Relaxed point defects in CuBeAlHgTe4 (I-4)

Each is one defect in a periodic cell, named by the atoms that it adds and removes. Nearby atoms may have rearranged, and its site needn't be the most stable one. Unless it was free, the lattice is the bulk crystal's, which may come from another functional.

One interstitial H atom (Al6Be6Cu6HHg6Te24, charge +1), loosely relaxed in r2SCAN:
49
Lattice="3.0472 -9.1416 -6.0039 3.0472 9.1416 -6.0039 9.1416 -3.0472 6.0039" pbc="T T T"
Al 6.11 -3.034 -9.061
Hg 9.133 -0.027 -9.039
Al 6.16 2.954 -8.966
Te 4.72 -4.562 -7.411
Te 7.482 -1.563 -7.366
Te 4.699 1.533 -7.337
Cu 3.293 -2.761 -6.321
Cu 9.127 -3.074 -6.055
Be 12.105 -0.101 -6.116
Be 6.099 -6.095 -6.023
Be 6.123 0 -6.021
Te 4.537 -7.492 -4.711
Te 7.649 -4.715 -4.699
Te 13.745 -4.71 -4.71
Te 10.607 -1.437 -4.696
Te 7.657 1.404 -4.698
Te 4.544 4.699 -4.701
Te 4.601 -1.363 -4.642
Al 9.139 -6.123 -3.056
Al 9.137 0.003 -3.05
Hg 6.141 -3.086 -2.996
Hg 12.223 -3.054 -3.04
Al 3.049 0.032 -3.042
Hg 6.098 3.049 -3.021
Hg 12.046 3.261 -2.891
Te 10.53 -10.726 -1.385
Te 7.744 -7.599 -1.385
Te 4.44 -4.605 -1.357
Te 10.49 -4.58 -1.39
Te 1.694 -1.461 -1.351
Te 7.754 -1.471 -1.367
Te 4.432 1.505 -1.363
Te 10.528 1.479 -1.36
Te 7.757 4.599 -1.371
Cu 6.099 -6.113 -0.049
Be 3.044 -3.059 -0.022
Be 9.137 -3.016 -0.032
Cu 6.088 0.005 -0.04
Cu 12.191 0.007 -0.021
Be 9.135 3.041 -0.037
H 11.579 -7.064 0.52
Te 7.557 -4.417 1.262
Te 4.597 -1.65 1.287
Te 10.695 -1.648 1.299
Te 7.584 1.65 1.29
Te 10.435 -7.949 1.535
Al 6.067 -3.05 2.95
Hg 9.111 -0.01 2.956
Cu 9.138 -3.054 5.974

One interstitial H atom (Al6Be6Cu6HHg6Te24, charge -1), loosely relaxed in r2SCAN:
49
Lattice="3.0472 -9.1416 -6.0039 3.0472 9.1416 -6.0039 9.1416 -3.0472 6.0039" pbc="T T T"
Al 6.115 -3.111 -9.029
Hg 9.23 -0.096 -8.971
Te 4.881 1.683 -7.465
Te 4.618 -4.501 -7.37
Te 7.491 -1.599 -7.365
Be 6.1 0.028 -6.093
Cu 3.149 2.996 -6.065
Cu 9.142 -3.097 -6.035
Be 6.11 6.055 -6.005
Be 5.391 -5.55 -5.251
Te 4.533 -7.758 -4.717
Te 13.74 -4.777 -4.684
Te 4.58 -1.415 -4.744
Te 10.666 -1.442 -4.706
Te 7.703 1.359 -4.719
Te 4.588 4.653 -4.659
Te 7.626 -4.695 -4.634
H 4.508 -4.886 -4.328
Al 3.401 -5.879 -3.33
Al 9.198 -0.017 -3.054
Al 9.152 -6.082 -3.025
Hg 12.36 -2.962 -2.976
Al 3.161 -0.033 -3.033
Hg 6.082 2.863 -2.976
Hg 12.223 2.973 -3.007
Al 9.155 6.029 -3.029
Hg 6.164 -2.94 -2.925
Te 10.543 -10.75 -1.376
Te 7.782 -7.595 -1.361
Te 10.526 -4.511 -1.425
Te 1.72 -1.563 -1.412
Te 7.753 4.543 -1.374
Te 4.514 -4.586 -1.31
Te 7.822 -1.417 -1.305
Te 4.391 1.469 -1.341
Te 10.564 1.453 -1.347
Cu 12.112 -6.009 -0.105
Cu 6.065 0.024 -0.064
Cu 12.152 5.93 -0.121
Be 9.153 -9.182 -0.041
Cu 6.151 -6.099 0
Be 9.18 -3.022 -0.014
Be 9.132 2.996 -0.019
Te 10.68 -7.74 1.226
Te 7.651 -4.454 1.33
Te 4.654 -1.705 1.304
Te 10.779 -1.682 1.309
Te 7.578 1.628 1.336
Hg 9.185 -0.067 2.964

One interstitial H atom (Al6Be6Cu6HHg6Te24, charge -3), loosely relaxed in r2SCAN:
49
Lattice="3.0472 -9.1416 -6.0039 3.0472 9.1416 -6.0039 9.1416 -3.0472 6.0039" pbc="T T T"
Al 6.08 -3.116 -8.974
Hg 9.198 -0.11 -8.989
Te 4.937 1.763 -7.478
Te 4.616 -4.513 -7.353
Te 7.452 -1.594 -7.339
Be 6.079 0.07 -6.091
Cu 3.177 3.023 -6.061
Cu 9.158 -3.057 -6.036
Be 12.189 -0.047 -6.033
Cu 9.205 3.011 -5.973
Be 6.111 6.034 -5.994
Be 5.391 -5.442 -5.225
Te 4.515 -1.355 -4.848
Te 4.552 -7.694 -4.744
Te 7.708 -4.79 -4.744
Te 13.747 -4.78 -4.66
Te 10.66 -1.425 -4.68
Te 7.701 1.342 -4.677
Te 4.572 4.676 -4.619
H 4.511 -4.809 -4.297
Al 3.417 -5.846 -3.324
Al 9.123 -6.093 -3.056
Al 3.191 -0.076 -3.059
Hg 6.158 -2.947 -3.028
Al 9.172 -0.053 -3.006
Hg 12.183 2.948 -2.983
Hg 12.381 -2.942 -2.902
Hg 6.084 2.885 -2.938
Te 10.492 -4.542 -1.472
Te 7.783 -7.597 -1.366
Te 1.735 -1.567 -1.404
Te 4.388 1.421 -1.365
Te 7.771 4.569 -1.381
Te 10.504 -10.779 -1.329
Te 4.484 -4.634 -1.251
Te 10.524 1.429 -1.308
Te 7.865 -1.42 -1.239
Cu 12.072 -6.022 -0.151
Cu 6.067 0.016 -0.068
Cu 12.167 5.931 -0.094
Be 9.222 -3.039 -0.022
Be 9.112 3.015 0.007
Te 10.683 -7.742 1.227
Te 10.9 -1.78 1.24
Te 7.655 -4.434 1.325
Te 4.67 -1.723 1.295
Te 7.533 1.678 1.311
Hg 9.186 -0.146 2.838
Al 6.127 -3.095 2.975

One interstitial H atom (Al6Be6Cu6HHg6Te24, charge -2, atomic moments summing to 0.6 μB), loosely relaxed in r2SCAN:
49
Lattice="3.0472 -9.1416 -6.0039 3.0472 9.1416 -6.0039 9.1416 -3.0472 6.0039" pbc="T T T"
Al 6.099 -3.111 -9.007
Hg 9.218 -0.108 -8.971
Te 4.905 1.708 -7.476
Te 4.631 -4.494 -7.35
Te 7.466 -1.607 -7.349
Be 6.089 0.038 -6.091
Cu 3.162 3.001 -6.066
Cu 9.149 -3.09 -6.037
Be 6.11 6.049 -6.002
Be 5.386 -5.505 -5.229
Te 4.557 -1.394 -4.772
Te 4.54 -7.73 -4.73
Te 13.742 -4.78 -4.678
Te 7.658 -4.726 -4.66
Te 10.66 -1.434 -4.702
Te 7.703 1.351 -4.708
Te 4.577 4.665 -4.646
H 4.511 -4.848 -4.311
Al 3.405 -5.874 -3.326
Al 9.15 -6.084 -3.036
Hg 12.361 -2.955 -2.955
Hg 6.163 -2.947 -2.95
Al 3.167 -0.05 -3.045
Al 9.188 -0.029 -3.039
Hg 6.08 2.873 -2.965
Hg 12.207 2.962 -3.009
Al 9.16 6.035 -3.037
Te 10.517 -10.77 -1.36
Te 7.795 -7.586 -1.363
Te 10.521 -4.524 -1.438
Te 1.726 -1.563 -1.409
Te 4.389 1.447 -1.357
Te 7.758 4.551 -1.383
Te 4.496 -4.607 -1.288
Te 7.842 -1.414 -1.284
Te 10.546 1.438 -1.331
Cu 12.104 -6.011 -0.112
Cu 6.066 0.023 -0.069
Cu 12.156 5.932 -0.111
Be 9.151 -9.183 -0.041
Cu 6.153 -6.11 0.006
Be 9.198 -3.026 -0.018
Be 9.122 3.002 -0.014
Te 10.689 -7.751 1.224
Te 7.649 -4.44 1.32
Te 4.664 -1.716 1.293
Te 10.827 -1.72 1.284
Te 7.557 1.653 1.323
Hg 9.192 -0.082 2.935

One interstitial H atom (Al6Be6Cu6HHg6Te24, atomic moments summing to 0.6 μB), relaxed in r2SCAN:
49
Lattice="3.0472 -9.1416 -6.0039 3.0472 9.1416 -6.0039 9.1416 -3.0472 6.0039" pbc="T T T"
Al 6.109 -3.056 -9.069
Al 6.093 2.972 -8.985
Te 4.726 -4.524 -7.395
Te 7.49 -1.57 -7.396
Te 4.737 1.493 -7.31
Cu 3.243 -2.792 -6.234
Cu 9.08 -3.129 -6.086
Be 12.085 -0.124 -6.072
Be 6.081 -6.093 -6.043
Be 6.161 -0.013 -6.007
Te 4.513 -7.471 -4.716
Te 7.633 -4.742 -4.698
Te 13.744 -4.715 -4.707
Te 10.529 -1.492 -4.742
Te 4.628 -1.352 -4.66
Te 7.698 1.412 -4.702
Te 4.557 4.701 -4.726
Hg 6.085 -9.134 -3.053
Hg 12.217 -2.999 -3.059
Al 3.073 0.017 -3.055
Al 9.168 -0.002 -3.052
Al 9.155 -6.102 -3.037
Hg 6.132 -3.078 -3.008
Hg 6.101 3.037 -3.047
Te 10.528 -10.719 -1.38
Te 7.765 -7.601 -1.381
Te 4.439 -4.616 -1.379
Te 10.522 -4.547 -1.414
Te 1.697 -1.464 -1.367
Te 7.758 -1.468 -1.376
Te 4.436 1.507 -1.371
Te 7.762 4.587 -1.389
Te 10.527 1.489 -1.349
Cu 6.121 -6.099 -0.064
Be 9.153 -3.01 -0.053
Be 3.061 -3.057 -0.048
Cu 6.095 0.013 -0.043
Cu 12.206 -0.008 -0.041
Be 9.133 3.031 -0.03
H 11.534 -6.819 0.632
Te 7.582 -4.408 1.258
Te 4.604 -1.651 1.286
Te 10.707 -1.647 1.304
Te 7.583 1.65 1.308
Te 10.279 -8.109 1.675
Al 6.086 -3.048 2.945
Hg 9.145 0.006 2.989
Hg 9.059 -5.93 3.052
Cu 9.139 -3.059 5.975
